Relaxed surfaces of Zr5B8TlBi (P-6m2)

Miller indices refer to the conventional cell with roughly a = 3.2 Å, c = 45.1 Å. A slab's termination, or an adsorbate's site, needn't be the most stable one. Unless it was free, the lattice is the bulk crystal's, which may come from another functional.

A (10-13) slab (64 B, 8 Bi, 8 Tl and 40 Zr atoms), relaxed in r2SCAN+rVV10 with the first 56 atoms held:
120
Lattice="3.2077 0 0 1.6039 45.7381 0 0 0 28.6943" pbc="T T F"
Zr 3.208 11.792 11.731
Zr 1.604 27.494 11.815
B 3.208 2.794 11.947
B 3.208 32.804 11.858
B 1.604 39.899 12.23
B 1.604 9.897 12.321
Bi 3.208 24.816 12.261
Zr 3.208 15.207 12.364
Zr 1.604 30.909 12.448
B 3.208 36.268 12.499
Zr 1.604 0.978 12.552
B 3.208 6.264 12.59
B 1.604 13.359 12.963
B 3.208 29.005 13.037
Tl 1.604 44.051 13
Zr 1.604 34.365 13.089
B 3.208 39.738 13.143
Zr 1.604 4.361 13.179
B 3.208 9.728 13.232
Bi 1.604 17.548 13.739
B 3.208 32.467 13.679
Zr 1.604 37.834 13.731
B 3.208 2.465 13.769
Zr 1.604 7.83 13.822
B 3.208 13.197 13.875
B 1.604 28.829 13.946
B 3.208 35.93 14.32
B 3.208 5.927 14.411
Tl 1.604 20.929 14.366
Zr 1.604 41.216 14.358
Zr 1.604 11.286 14.462
Zr 3.208 26.988 14.547
B 1.604 32.298 14.589
B 1.604 2.288 14.678
Bi 1.604 24.31 14.992
B 3.208 39.393 14.962
B 3.208 9.391 15.053
Zr 1.604 14.701 15.095
Zr 3.208 30.402 15.179
B 1.604 35.762 15.231
Zr 3.208 0.472 15.284
B 1.604 5.758 15.321
B 3.208 12.853 15.694
Tl 3.208 43.545 15.731
B 1.604 28.498 15.768
Zr 3.208 33.859 15.82
Zr 3.208 3.855 15.91
B 1.604 39.232 15.874
B 1.604 9.222 15.963
B 1.604 31.961 16.41
B 1.604 1.959 16.501
Bi 3.208 17.042 16.471
Zr 3.208 37.327 16.463
Zr 3.208 7.324 16.553
B 1.604 12.691 16.606
B 3.208 28.323 16.678
B 1.604 14.183 7.865
B 3.208 14.114 8.367
Zr 1.604 8.715 8.494
B 3.208 7.024 9.098
Zr 1.604 12.201 9.054
B 3.208 10.321 9.645
Zr 1.604 15.655 9.613
B 1.604 6.731 9.839
B 3.208 40.307 9.875
B 3.208 13.831 10.222
B 1.604 40.214 10.373
Zr 3.208 4.845 10.494
B 1.604 10.168 10.518
Bi 3.208 18.077 10.537
Zr 3.208 34.768 10.466
B 1.604 29.435 10.656
Zr 3.208 38.295 11.037
B 1.604 13.68 11.127
B 1.604 33.076 11.062
B 1.604 3.048 11.169
Zr 3.208 8.319 11.161
B 3.208 29.334 11.158
Tl 3.208 21.369 11.36
B 1.604 36.396 11.621
Zr 3.208 41.729 11.642
B 1.604 6.402 11.69
Zr 3.208 10.834 17.128
B 1.604 35.441 17.072
Zr 3.208 40.752 17.112
B 1.604 5.397 17.188
Tl 3.208 20.46 17.337
Zr 1.604 26.506 17.334
B 3.208 31.791 17.292
B 3.208 1.791 17.417
B 1.604 38.927 17.687
B 1.604 8.924 17.841
Zr 3.208 14.19 17.787
Zr 1.604 29.889 17.835
B 3.208 5.136 17.958
B 3.208 35.266 17.967
Zr 3.208 45.677 17.965
Bi 3.208 23.87 18.189
B 3.208 8.821 18.339
B 3.208 28.061 18.501
Zr 1.604 3.382 18.619
Zr 1.604 33.312 18.561
B 3.208 38.77 18.565
Tl 1.604 43.065 18.597
B 3.208 31.432 19.137
Zr 1.604 36.898 19.133
B 3.208 1.438 19.22
B 1.604 27.915 19.361
Bi 1.604 15.94 19.726
B 3.208 34.961 19.833
Zr 1.604 40.206 19.812
B 1.604 31.181 19.903
B 1.604 1.128 19.999
Tl 1.604 19.229 20.168
Zr 3.208 26.237 20.192
B 1.604 34.864 20.323
Zr 3.208 29.502 20.535
Zr 1.604 45.375 20.818
Tl 3.208 42.558 21.321
Bi 1.604 23.924 21.402

A (10-14) slab (64 B, 8 Bi, 8 Tl and 40 Zr atoms), relaxed in r2SCAN+rVV10 with the first 61 atoms held:
120
Lattice="3.2077 0 0 0 46.3249 0 0 0 29.0051" pbc="T T F"
Zr 1.604 0.466 11.754
B 1.604 39.79 11.932
B 1.604 9.383 12.049
Tl 0 20.941 12.043
B 1.604 32.5 12.038
Tl 0 44.104 12.043
B 0 5.741 12.103
B 0 28.852 12.09
Zr 0 14.681 12.404
Zr 0 37.854 12.407
Zr 1.604 3.806 12.579
Zr 1.604 26.98 12.582
B 0 9.161 12.948
B 1.604 12.801 12.894
Bi 0 24.279 12.868
B 0 32.277 12.937
B 1.604 35.919 12.883
B 0 1.878 13.056
Zr 0 41.194 13.232
Zr 1.604 7.231 13.425
Zr 1.604 30.351 13.415
B 1.604 39.338 13.727
B 0 12.586 13.794
B 0 35.698 13.782
B 0 5.297 13.901
Bi 1.604 16.937 13.916
B 0 28.415 13.89
B 1.604 1.648 13.953
Zr 1.604 10.644 14.268
Zr 1.604 33.763 14.258
Zr 0 46.125 14.451
B 0 39.124 14.628
B 0 8.716 14.746
Tl 1.604 20.275 14.74
B 0 31.833 14.735
Tl 1.604 43.437 14.74
B 1.604 5.074 14.8
B 1.604 28.186 14.787
Zr 1.604 14.015 15.101
Zr 1.604 37.188 15.104
Zr 0 3.14 15.276
Zr 0 26.313 15.278
B 1.604 8.495 15.645
B 0 12.135 15.591
Bi 1.604 23.613 15.565
B 1.604 31.611 15.634
B 0 35.253 15.58
B 1.604 1.212 15.753
Zr 1.604 40.528 15.929
Zr 0 6.565 16.122
Zr 0 29.684 16.111
B 0 38.671 16.424
B 1.604 11.92 16.491
B 1.604 35.031 16.479
B 1.604 4.631 16.598
Bi 0 16.27 16.612
B 1.604 27.749 16.587
B 0 0.982 16.65
Zr 0 9.977 16.965
Zr 0 33.097 16.955
Zr 1.604 45.459 17.147
B 1.604 13.885 7.841
B 0 13.784 8.328
B 1.604 40.516 8.714
Zr 1.604 11.794 8.926
B 0 40.393 9.187
B 0 10.062 9.534
Zr 1.604 15.26 9.675
Zr 1.604 38.378 9.738
B 0 13.397 10.187
B 1.604 9.764 10.257
B 0 36.614 10.33
Zr 1.604 41.852 10.55
B 1.604 2.451 10.695
Zr 0 7.829 10.758
Bi 0 17.631 10.761
B 0 39.975 11.032
B 1.604 13.21 11.083
B 1.604 36.312 11.061
B 0 2.329 11.195
B 1.604 6.069 11.336
Zr 0 11.307 11.633
B 1.604 29 11.559
Zr 0 34.357 11.574
B 1.604 38.456 17.293
B 1.604 31.216 17.437
B 0 4.43 17.489
B 1.604 8.058 17.491
B 0 27.528 17.464
Tl 0 42.752 17.536
Zr 0 13.321 17.792
Tl 0 19.522 17.828
Zr 0 36.488 17.762
Zr 1.604 2.47 17.907
Zr 1.604 25.693 18.047
B 0 7.722 18.223
B 0 30.998 18.323
B 1.604 34.606 18.319
B 0 0.579 18.448
Zr 0 39.815 18.616
Zr 1.604 29.053 18.731
Zr 1.604 5.92 18.795
Bi 0 23.026 18.787
B 0 34.28 19.055
B 1.604 0.369 19.313
B 0 3.981 19.318
B 0 27.195 19.289
Tl 1.604 16.487 19.648
Zr 1.604 32.486 19.626
Zr 0 44.892 19.879
B 1.604 3.656 20.041
B 1.604 27 20.14
B 0 30.563 20.14
Tl 1.604 42.117 20.241
Bi 1.604 13.455 20.43
Zr 0 1.908 20.552
Zr 0 25.298 20.893
B 1.604 30.242 20.866
Zr 0 28.531 21.403
Bi 1.604 22.972 22.051

A (10-11) slab (64 B, 8 Bi, 8 Tl and 40 Zr atoms), relaxed in r2SCAN+rVV10 with the first 54 atoms held:
120
Lattice="3.2077 0 0 1.6039 45.0582 0 0 0 28.3985" pbc="T T F"
Zr 3.208 9.147 11.796
B 3.208 40.444 11.873
Zr 3.208 12.655 12.012
B 1.604 29.835 12.146
Tl 3.208 44.659 12.134
Zr 3.208 16.121 12.226
B 1.604 3.815 12.394
B 1.604 33.356 12.363
B 1.604 7.33 12.611
B 1.604 36.873 12.58
B 1.604 10.845 12.828
B 1.604 40.395 12.798
B 1.604 14.36 13.045
Zr 3.208 28.081 12.965
Zr 3.208 31.546 13.179
B 3.208 3.75 13.318
Bi 1.604 18.612 13.308
Zr 3.208 35.055 13.396
B 3.208 7.272 13.535
Tl 1.604 22.044 13.52
Zr 3.208 38.576 13.613
Bi 1.604 25.476 13.732
B 3.208 10.789 13.753
Zr 3.208 42.01 13.826
B 3.208 14.31 13.97
B 1.604 29.728 13.995
Zr 1.604 2.021 14.139
B 1.604 33.242 14.212
Zr 1.604 5.455 14.351
B 1.604 36.758 14.429
Zr 1.604 8.976 14.568
B 1.604 40.272 14.646
Zr 1.604 12.484 14.785
B 3.208 29.663 14.918
Tl 1.604 44.487 14.906
Zr 1.604 15.95 14.999
B 3.208 33.185 15.136
B 3.208 3.644 15.167
B 3.208 7.159 15.384
B 3.208 36.701 15.353
B 3.208 10.674 15.601
B 3.208 40.224 15.571
Zr 1.604 27.909 15.738
B 3.208 14.189 15.818
Zr 1.604 31.375 15.952
B 1.604 3.578 16.09
Bi 3.208 18.441 16.081
Zr 1.604 34.884 16.169
B 1.604 7.101 16.308
Tl 3.208 21.873 16.293
Zr 1.604 38.405 16.386
B 1.604 10.617 16.525
Bi 3.208 25.305 16.505
Zr 1.604 41.838 16.598
B 1.604 14.587 7.879
B 3.208 14.574 8.389
B 1.604 30.103 8.846
Zr 1.604 9.25 9.124
Zr 1.604 12.761 9.294
Zr 1.604 16.247 9.447
B 3.208 30.067 9.353
B 1.604 40.576 9.491
B 3.208 7.646 9.921
B 3.208 3.91 10.001
B 3.208 40.54 9.993
B 3.208 10.97 10.1
Bi 3.208 18.767 10.077
Zr 1.604 28.272 10.198
B 3.208 14.509 10.266
B 1.604 3.896 10.502
Tl 3.208 22.219 10.495
Bi 3.208 25.698 10.521
Zr 1.604 31.754 10.47
B 1.604 7.478 10.728
Zr 1.604 35.221 10.744
Zr 1.604 38.719 10.889
B 1.604 10.916 10.988
Zr 1.604 42.199 11.074
B 1.604 14.462 11.183
B 3.208 29.914 11.227
Zr 3.208 2.133 11.409
Zr 3.208 5.677 11.544
B 3.208 33.442 11.486
B 3.208 36.902 11.699
B 1.604 14.153 16.698
B 3.208 29.537 16.749
Zr 3.208 1.837 16.948
B 3.208 33.048 16.99
Zr 3.208 5.251 17.062
B 3.208 36.61 17.215
Zr 3.208 8.756 17.368
B 3.208 40.123 17.41
Zr 3.208 12.36 17.484
B 1.604 29.474 17.634
Zr 3.208 15.767 17.737
Tl 3.208 44.311 17.782
B 1.604 3.493 17.937
B 1.604 32.99 17.897
B 1.604 36.561 18.124
B 1.604 6.944 18.174
B 1.604 40.081 18.297
B 1.604 10.539 18.422
Zr 3.208 27.748 18.477
Zr 3.208 31.153 18.644
B 3.208 3.446 18.827
B 3.208 10.507 18.924
Zr 3.208 34.711 18.93
B 3.208 6.781 18.962
Zr 3.208 38.295 19.095
Bi 1.604 17.894 19.292
Tl 1.604 21.714 19.349
Zr 3.208 41.644 19.366
Zr 1.604 1.776 19.717
Zr 1.604 5.16 19.775
Bi 1.604 25.462 19.776
B 1.604 32.821 19.791
B 1.604 36.488 20.017
B 3.208 32.821 20.303
B 3.208 36.423 20.525
Tl 1.604 44.176 20.559

A (10-10) slab (64 B, 8 Bi, 8 Tl and 40 Zr atoms), relaxed in r2SCAN+rVV10 with the first 60 atoms held:
120
Lattice="3.2077 0 0 0 44.9724 0 0 0 27.0378" pbc="T T F"
B 1.604 4.214 11.204
B 1.604 7.744 11.204
B 1.604 11.267 11.204
B 1.604 14.795 11.204
B 1.604 30.177 11.204
B 1.604 33.706 11.204
B 1.604 37.229 11.204
B 1.604 40.758 11.204
Zr 0 2.54 12.13
Zr 0 5.98 12.13
Zr 0 9.508 12.13
Zr 0 13.023 12.13
Zr 0 16.495 12.13
Zr 0 28.477 12.13
Zr 0 31.95 12.13
Zr 0 35.465 12.13
Zr 0 38.993 12.13
Zr 0 42.433 12.13
Tl 1.604 0 13.056
B 1.604 4.223 13.056
B 1.604 7.744 13.056
B 1.604 11.266 13.056
B 1.604 14.788 13.056
Bi 1.604 19.048 13.056
Tl 1.604 22.486 13.056
Bi 1.604 25.925 13.056
B 1.604 30.185 13.056
B 1.604 33.706 13.056
B 1.604 37.228 13.056
B 1.604 40.75 13.056
B 0 4.214 13.982
B 0 7.744 13.982
B 0 11.267 13.982
B 0 14.795 13.982
B 0 30.177 13.982
B 0 33.706 13.982
B 0 37.229 13.982
B 0 40.758 13.982
Zr 1.604 2.54 14.908
Zr 1.604 5.98 14.908
Zr 1.604 9.508 14.908
Zr 1.604 13.023 14.908
Zr 1.604 16.495 14.908
Zr 1.604 28.477 14.908
Zr 1.604 31.95 14.908
Zr 1.604 35.465 14.908
Zr 1.604 38.993 14.908
Zr 1.604 42.433 14.908
Tl 0 0 15.834
B 0 4.223 15.834
B 0 7.744 15.834
B 0 11.266 15.834
B 0 14.788 15.834
Bi 0 19.048 15.834
Tl 0 22.486 15.834
Bi 0 25.925 15.834
B 0 30.185 15.834
B 0 33.706 15.834
B 0 37.228 15.834
B 0 40.75 15.834
B 1.604 4.266 7.889
B 1.604 14.73 7.893
B 1.604 30.242 7.893
B 1.604 40.706 7.889
B 0 4.264 8.396
B 0 14.735 8.402
B 0 30.238 8.402
B 0 40.708 8.396
Zr 1.604 2.546 9.359
Zr 1.604 6.017 9.405
Zr 1.604 12.982 9.413
Zr 1.604 16.474 9.356
Zr 1.604 28.498 9.356
Zr 1.604 31.99 9.413
Zr 1.604 38.955 9.405
Zr 1.604 42.427 9.359
Zr 1.604 9.508 9.473
Zr 1.604 35.464 9.473
Bi 0 19.022 9.837
Bi 0 25.95 9.837
Tl 0 22.486 10.033
Tl 0 0 10.053
B 0 4.231 10.292
B 0 7.773 10.322
B 0 11.236 10.323
B 0 14.772 10.282
B 0 30.2 10.282
B 0 33.736 10.323
B 0 37.2 10.322
B 0 40.742 10.292
B 1.604 4.198 16.713
B 1.604 11.285 16.746
B 1.604 14.811 16.711
B 1.604 30.161 16.711
B 1.604 33.687 16.746
B 1.604 40.774 16.713
B 1.604 7.719 16.751
B 1.604 37.254 16.751
Zr 0 5.934 17.617
Zr 0 13.067 17.61
Zr 0 31.905 17.61
Zr 0 39.039 17.617
Zr 0 2.567 17.669
Zr 0 9.51 17.674
Zr 0 16.482 17.654
Zr 0 28.491 17.654
Zr 0 35.463 17.674
Zr 0 42.405 17.669
Tl 1.604 0 18.648
B 1.604 7.675 18.649
B 1.604 37.298 18.649
B 1.604 11.337 18.651
B 1.604 33.635 18.651
Tl 1.604 22.486 18.89
Bi 1.604 18.693 19.075
Bi 1.604 26.279 19.075
B 0 7.708 19.163
B 0 11.305 19.165
B 0 33.667 19.165
B 0 37.265 19.163
